Relaxed structures: R-3m Bi2Te2S(0001) on C2/c BiVO4(010)

5 cells of Bi2Te2S(0001) on 3 of BiVO4(010), with [10-10] along [102]; the film is strained by +1.9% and −1.9% in the plane and −0.2% along its normal. The learned potential PET-MAD placed the film on the substrate, for up to three pairs of terminations. DFT then relaxed up to 6 Å on each side of the interface, with the rest of the substrate held and the rest of the film rigid, and the same atoms of each slab alone.

The interface (54 Bi, 96 O, 15 S, 30 Te and 24 V atoms), relaxed in r2SCAN+rVV10:
219
Lattice="5.112 5.1177 0 -10.2192 5.1177 0 0 0 67.2" pbc="T T F"
O -4.593 3.979 7.603
O 0.517 3.979 7.603
O -8.202 6.263 7.598
O -3.092 6.263 7.598
O 2.019 6.263 7.598
O -4.592 9.097 7.603
V -8.943 5.119 8.54
V -3.833 5.119 8.54
V 1.277 5.119 8.54
Bi -1.269 2.562 8.574
Bi -6.378 7.68 8.574
Bi -1.268 7.68 8.574
O -0.035 0.831 9.446
O -7.614 4.291 9.426
O -2.504 4.291 9.426
O 2.606 4.291 9.426
O -5.144 5.949 9.446
O -0.033 5.949 9.446
O -2.525 1.801 10.386
O -5.131 3.322 10.379
O -0.02 3.321 10.379
O -7.634 6.919 10.386
O -2.524 6.919 10.386
O -5.129 8.439 10.379
V -3.831 2.558 11.281
V 1.279 2.558 11.281
Bi -6.384 5.117 11.283
Bi -1.274 5.117 11.283
Bi 3.837 5.117 11.283
V -3.83 7.675 11.281
O 0.594 1.327 12.227
O -3.151 3.794 12.221
O 1.96 3.794 12.221
O -4.515 6.445 12.227
O 0.595 6.445 12.227
O -3.149 8.912 12.221
O -1.99 1.288 13.329
O -5.674 3.829 13.329
O -0.564 3.829 13.329
O -7.099 6.406 13.329
O -1.988 6.406 13.329
O -5.672 8.947 13.329
Bi -8.942 5.118 14.246
Bi -3.831 5.118 14.246
Bi 1.279 5.118 14.246
V -1.277 2.559 14.251
V -6.386 7.677 14.251
V -1.275 7.677 14.251
O 0 1.835 15.167
O -2.554 3.282 15.167
O 2.557 3.282 15.167
O -5.109 6.953 15.167
O 0.002 6.953 15.167
O -2.552 8.4 15.167
O -5.109 4.394 16.205
O 0.001 4.394 16.205
O -7.663 5.841 16.205
O -2.553 5.841 16.205
O 2.557 5.841 16.205
O -5.108 9.512 16.205
Bi -3.832 2.559 17.126
Bi 1.278 2.559 17.126
V -6.386 5.118 17.121
V -1.276 5.118 17.121
V 3.834 5.118 17.121
Bi -3.83 7.677 17.126
O -0.564 1.271 18.043
O -7.1 3.847 18.043
O -1.989 3.847 18.043
O 3.121 3.847 18.043
O -5.673 6.388 18.043
O -0.563 6.388 18.043
O -4.544 3.847 19.111
O 0.566 3.847 19.111
O -8.228 6.388 19.111
O -3.118 6.388 19.111
O 1.992 6.388 19.111
O -4.543 8.965 19.111
Bi -1.277 2.559 20.028
V -8.942 5.118 20.033
V -3.831 5.118 20.033
V 1.279 5.118 20.033
Bi -6.386 7.677 20.028
Bi -1.275 7.677 20.028
O 0.001 0.724 20.949
O -7.665 4.394 20.949
O -2.554 4.394 20.949
O 2.556 4.394 20.949
O -5.108 5.841 20.949
O 0.002 5.841 20.949
O -2.555 1.835 21.988
O -5.109 3.282 21.988
O 0.001 3.282 21.988
O -7.664 6.953 21.988
O -2.553 6.953 21.988
O -5.107 8.4 21.988
V -3.832 2.559 22.904
V 1.278 2.559 22.904
Bi -6.386 5.118 22.909
Bi -1.276 5.118 22.909
Bi 3.834 5.118 22.909
V -3.83 7.676 22.904
O 0.565 1.288 23.825
O -3.119 3.83 23.825
O 1.992 3.83 23.825
O -4.543 6.406 23.825
O 0.567 6.406 23.825
O -3.117 8.947 23.825
O -1.953 1.329 24.945
O -5.711 3.788 24.944
O -7.077 6.442 24.923
O -1.968 6.438 24.929
O -5.692 8.916 24.929
O -0.597 3.79 24.951
Bi -8.931 5.122 25.849
V -1.272 2.557 25.896
Bi -3.84 5.124 25.863
Bi 1.292 5.121 25.882
V -6.381 7.676 25.866
V -1.277 7.664 25.881
O 0.046 1.803 26.782
O -2.584 3.326 26.791
O 2.553 3.328 26.779
O -5.096 6.912 26.767
O 0.033 6.923 26.774
O -2.568 8.45 26.784
O 0.056 4.296 27.728
O -7.707 5.953 27.717
O -2.576 5.968 27.666
O 2.554 5.956 27.707
O -5.016 9.41 27.722
O -5.038 4.308 27.77
Bi -3.799 2.591 28.599
Bi 1.303 2.551 28.6
V -6.412 5.104 28.621
V -1.296 5.115 28.572
V 3.884 5.141 28.59
Bi -3.789 7.707 28.598
O -0.464 1.186 29.522
O -7.21 3.932 29.526
O -2.095 3.965 29.504
O 3.157 4.019 29.563
O -5.735 6.222 29.616
O -0.604 6.242 29.558
Te -5.059 3.732 32.245
Te -8.215 6.862 32.232
Te -4.093 7.852 32.24
Te -0.974 4.794 32.338
Te 3.031 5.872 32.298
Bi -7.472 4.469 33.992
Bi -3.376 5.486 34.037
Bi -6.469 8.583 34.008
Bi -0.317 2.442 34.053
Bi 0.718 6.539 34.073
S -5.76 6.218 35.748
S -2.662 3.197 35.799
S 1.465 4.151 35.786
S -9.787 5.129 35.75
S -1.703 7.296 35.767
Bi -5.027 3.861 37.5
Bi -0.938 4.884 37.5
Bi 3.151 5.908 37.5
Bi -8.092 6.931 37.5
Bi -4.003 7.955 37.5
Te -0.236 2.521 39.277
Te -7.39 4.568 39.277
Te -3.301 5.591 39.277
Te 0.787 6.615 39.277
Te -6.367 8.662 39.277
Te -2.663 3.153 42.437
Te 1.425 4.177 42.437
Te -9.817 5.2 42.437
Te -5.729 6.224 42.437
Te -1.64 7.247 42.437
Bi -5.023 3.859 44.212
Bi -0.934 4.883 44.212
Bi 3.154 5.906 44.212
Bi -8.088 6.93 44.212
Bi -3.999 7.953 44.212
S -0.256 2.496 45.939
S -7.41 4.543 45.939
S -3.321 5.566 45.939
S 0.767 6.59 45.939
S -6.387 8.637 45.939
Bi -2.642 3.179 47.669
Bi 1.447 4.202 47.669
Bi -9.796 5.226 47.669
Bi -5.707 6.249 47.669
Bi -1.619 7.273 47.669
Te -5.005 3.885 49.446
Te -0.917 4.909 49.446
Te 3.172 5.932 49.446
Te -8.071 6.956 49.446
Te -3.982 7.979 49.446
Te -0.279 2.471 52.607
Te -7.433 4.518 52.607
Te -3.344 5.541 52.607
Te 0.745 6.565 52.607
Te -6.409 8.612 52.607
Bi -2.638 3.177 54.382
Bi 1.45 4.2 54.382
Bi -9.792 5.224 54.382
Bi -5.704 6.247 54.382
Bi -1.615 7.271 54.382
S -5.005 3.881 56.102
S -0.917 4.904 56.102
S 3.172 5.928 56.102
S -8.07 6.951 56.102
S -3.982 7.975 56.102
Bi -0.224 2.532 57.85
Bi -7.378 4.579 57.85
Bi -3.289 5.603 57.85
Bi 0.799 6.626 57.85
Bi -6.355 8.673 57.85
Te -2.583 3.24 59.624
Te 1.505 4.264 59.624
Te -9.737 5.287 59.624
Te -5.649 6.311 59.624
Te -1.56 7.335 59.624

The strained slab of R-3m Bi2Te2S(0001) alone (30 Bi, 15 S and 30 Te atoms), relaxed in r2SCAN+rVV10:
75
Lattice="5.112 5.1177 0 -10.2192 5.1177 0 0 0 40.96" pbc="T T F"
Te -5.094 3.781 6.796
Te -1.005 4.804 6.8
Te 3.084 5.827 6.799
Te -8.161 6.851 6.797
Te -4.071 7.873 6.797
Bi -0.299 2.447 8.57
Bi -7.453 4.494 8.567
Bi -3.365 5.519 8.568
Bi 0.725 6.542 8.569
Bi -6.428 8.587 8.568
S -2.672 3.142 10.313
S 1.417 4.164 10.313
S -9.827 5.186 10.313
S -5.739 6.21 10.315
S -1.65 7.234 10.313
Bi -5.039 3.843 12.04
Bi -0.95 4.867 12.04
Bi 3.139 5.89 12.04
Bi -8.104 6.914 12.04
Bi -4.015 7.937 12.04
Te -0.248 2.503 13.816
Te -7.402 4.55 13.816
Te -3.313 5.574 13.816
Te 0.775 6.597 13.816
Te -6.378 8.644 13.816
Te -2.675 3.135 16.977
Te 1.413 4.159 16.977
Te -9.829 5.183 16.977
Te -5.74 6.206 16.977
Te -1.652 7.23 16.977
Bi -5.035 3.841 18.752
Bi -0.946 4.865 18.752
Bi 3.143 5.888 18.752
Bi -8.1 6.912 18.752
Bi -4.011 7.936 18.752
S -0.268 2.478 20.478
S -7.422 4.525 20.478
S -3.333 5.549 20.478
S 0.756 6.572 20.478
S -6.398 8.619 20.478
Bi -2.654 3.161 22.209
Bi 1.435 4.184 22.209
Bi -9.808 5.208 22.209
Bi -5.719 6.231 22.209
Bi -1.63 7.255 22.209
Te -5.017 3.868 23.986
Te -0.929 4.891 23.986
Te 3.16 5.915 23.986
Te -8.083 6.938 23.986
Te -3.994 7.962 23.986
Te -0.291 2.453 27.146
Te -7.445 4.5 27.146
Te -3.356 5.524 27.146
Te 0.733 6.547 27.146
Te -6.421 8.594 27.146
Bi -2.65 3.159 28.921
Bi 1.438 4.183 28.921
Bi -9.804 5.206 28.921
Bi -5.715 6.23 28.921
Bi -1.627 7.253 28.921
S -5.017 3.863 30.642
S -0.928 4.887 30.642
S 3.16 5.91 30.642
S -8.082 6.934 30.642
S -3.994 7.957 30.642
Bi -0.236 2.514 32.389
Bi -7.39 4.561 32.389
Bi -3.301 5.585 32.389
Bi 0.787 6.609 32.389
Bi -6.367 8.656 32.389
Te -2.595 3.223 34.164
Te 1.493 4.246 34.164
Te -9.749 5.27 34.164
Te -5.661 6.293 34.164
Te -1.572 7.317 34.164

The interface (54 Bi, 96 O, 15 S, 30 Te and 24 V atoms), relaxed in r2SCAN+rVV10:
219
Lattice="5.112 5.1177 0 -10.2192 5.1177 0 0 0 67.2" pbc="T T F"
O -2.704 1.825 7.653
O -4.987 3.328 7.682
O 0.123 3.328 7.682
O -7.813 6.943 7.653
O -2.702 6.943 7.653
O -4.986 8.445 7.682
V -3.836 2.559 8.608
V 1.275 2.559 8.608
Bi -6.378 5.098 8.639
Bi -1.267 5.098 8.639
Bi 3.843 5.098 8.639
V -3.834 7.677 8.608
O 0.452 1.229 9.494
O -3 3.873 9.505
O 2.111 3.873 9.505
O -4.657 6.346 9.494
O 0.453 6.346 9.494
O -2.998 8.99 9.505
O -2.035 1.259 10.45
O -5.629 3.86 10.451
O -0.518 3.86 10.451
O -7.144 6.377 10.45
O -2.034 6.377 10.45
O -5.627 8.977 10.451
V -1.28 2.558 11.35
Bi -8.939 5.119 11.354
Bi -3.829 5.119 11.354
Bi 1.282 5.119 11.354
V -6.389 7.675 11.35
V -1.278 7.675 11.35
O -0.042 1.871 12.29
O -2.513 3.245 12.295
O 2.597 3.245 12.295
O -5.151 6.989 12.29
O -0.04 6.989 12.29
O -2.512 8.363 12.295
O -5.109 4.394 13.382
O 0.001 4.394 13.382
O -7.663 5.841 13.382
O -2.553 5.841 13.382
O 2.557 5.841 13.382
O -5.108 9.512 13.382
Bi -3.832 2.559 14.303
Bi 1.278 2.559 14.303
V -6.386 5.118 14.298
V -1.276 5.118 14.298
V 3.834 5.118 14.298
Bi -3.83 7.677 14.303
O -0.564 1.271 15.22
O -7.1 3.847 15.22
O -1.989 3.847 15.22
O 3.121 3.847 15.22
O -5.673 6.388 15.22
O -0.563 6.388 15.22
O -4.544 3.847 16.288
O 0.566 3.847 16.288
O -8.228 6.388 16.288
O -3.118 6.388 16.288
O 1.992 6.388 16.288
O -4.543 8.965 16.288
Bi -1.277 2.559 17.204
V -8.942 5.118 17.209
V -3.831 5.118 17.209
V 1.279 5.118 17.209
Bi -6.386 7.677 17.204
Bi -1.275 7.677 17.204
O 0.001 0.724 18.126
O -7.665 4.394 18.126
O -2.554 4.394 18.126
O 2.556 4.394 18.126
O -5.108 5.841 18.126
O 0.002 5.841 18.126
O -2.555 1.835 19.164
O -5.109 3.282 19.164
O 0.001 3.282 19.164
O -7.664 6.953 19.164
O -2.553 6.953 19.164
O -5.107 8.4 19.164
V -3.832 2.559 20.08
V 1.278 2.559 20.08
Bi -6.386 5.118 20.085
Bi -1.276 5.118 20.085
Bi 3.834 5.118 20.085
V -3.83 7.676 20.08
O 0.565 1.288 21.002
O -3.119 3.83 21.002
O 1.992 3.83 21.002
O -4.543 6.406 21.002
O 0.567 6.406 21.002
O -3.117 8.947 21.002
O -1.99 1.288 22.07
O -5.674 3.829 22.07
O -0.564 3.829 22.07
O -7.099 6.406 22.07
O -1.988 6.406 22.07
O -5.672 8.947 22.07
V -1.277 2.559 22.992
Bi -8.942 5.118 22.987
Bi -3.831 5.118 22.987
Bi 1.279 5.118 22.987
V -6.386 7.677 22.992
V -1.275 7.677 22.992
O 0 1.835 23.908
O -2.554 3.282 23.908
O 2.557 3.282 23.908
O -5.109 6.953 23.908
O 0.002 6.953 23.908
O -2.552 8.4 23.908
O -5.153 4.431 24.982
O -0.041 4.427 24.993
O -7.617 5.8 25.012
O -2.504 5.8 25.008
O 2.599 5.809 25.003
O -5.145 9.543 24.988
Bi -3.835 2.571 25.926
V -6.373 5.123 25.948
V 3.844 5.124 25.937
Bi -3.84 7.686 25.93
Bi 1.272 2.567 25.953
V -1.263 5.125 25.951
O -0.53 1.301 26.839
O -5.643 6.436 26.83
O -0.512 6.432 26.831
O -7.165 3.827 26.852
O -2.04 3.829 26.86
O 3.067 3.839 26.852
O -4.703 3.869 27.718
O 0.441 3.835 27.751
O -8.144 6.497 27.842
O -2.991 6.476 27.813
O 2.085 6.515 27.83
O -4.669 8.935 27.755
V -3.836 5.129 28.643
Bi -1.328 2.614 28.68
V -8.947 5.116 28.668
V 1.283 5.125 28.658
Bi -6.411 7.756 28.685
Bi -1.304 7.76 28.659
O 0.124 0.644 29.648
O -7.773 4.324 29.578
O -2.725 4.272 29.57
O 2.459 4.346 29.57
O 0.15 5.795 29.641
O -4.952 5.856 29.61
Te -2.655 1.385 32.236
Te 1.445 2.368 32.21
Te -4.704 8.469 32.219
Te -5.697 4.367 32.276
Te -1.628 5.487 32.287
Bi -0.926 3.079 34.028
Bi 3.162 4.094 33.975
Bi -8.087 5.129 33.988
Bi -3.981 6.145 34.019
Bi 0.1 7.178 34.048
S -0.214 0.726 35.724
S -6.399 6.866 35.726
S -2.268 7.894 35.748
S -3.231 3.789 35.758
S 0.834 4.775 35.767
Bi -2.571 1.427 37.479
Bi 1.518 2.45 37.479
Bi -5.636 4.497 37.479
Bi -1.548 5.521 37.479
Bi -4.613 8.591 37.479
Te -0.846 3.157 39.256
Te 3.243 4.18 39.256
Te -8 5.204 39.256
Te -3.911 6.228 39.256
Te 0.178 7.251 39.256
Te -0.208 0.719 42.416
Te -3.273 3.789 42.416
Te 0.816 4.813 42.416
Te -6.338 6.86 42.416
Te -2.25 7.883 42.416
Bi -2.567 1.425 44.191
Bi 1.521 2.448 44.191
Bi -5.633 4.495 44.191
Bi -1.544 5.519 44.191
Bi -4.609 8.589 44.191
S -0.866 3.132 45.918
S 3.223 4.155 45.918
S -8.02 5.179 45.918
S -3.931 6.202 45.918
S 0.158 7.226 45.918
Bi -0.186 0.744 47.648
Bi -3.252 3.815 47.648
Bi 0.837 4.838 47.648
Bi -6.317 6.885 47.648
Bi -2.228 7.909 47.648
Te -2.55 1.451 49.425
Te 1.539 2.474 49.425
Te -5.615 4.522 49.425
Te -1.526 5.545 49.425
Te -4.592 8.616 49.425
Te -0.888 3.107 52.586
Te 3.2 4.131 52.586
Te -8.042 5.154 52.586
Te -3.954 6.178 52.586
Te 0.135 7.201 52.586
Bi -0.183 0.742 54.361
Bi -3.248 3.813 54.361
Bi 0.841 4.836 54.361
Bi -6.313 6.883 54.361
Bi -2.225 7.907 54.361
S -2.55 1.446 56.081
S 1.539 2.47 56.081
S -5.615 4.517 56.081
S -1.526 5.54 56.081
S -4.591 8.611 56.081
Bi -0.834 3.168 57.829
Bi 3.255 4.192 57.829
Bi -7.988 5.215 57.829
Bi -3.899 6.239 57.829
Bi 0.189 7.262 57.829
Te -0.128 0.806 59.603
Te -3.193 3.877 59.603
Te 0.895 4.9 59.603
Te -6.259 6.947 59.603
Te -2.17 7.971 59.603
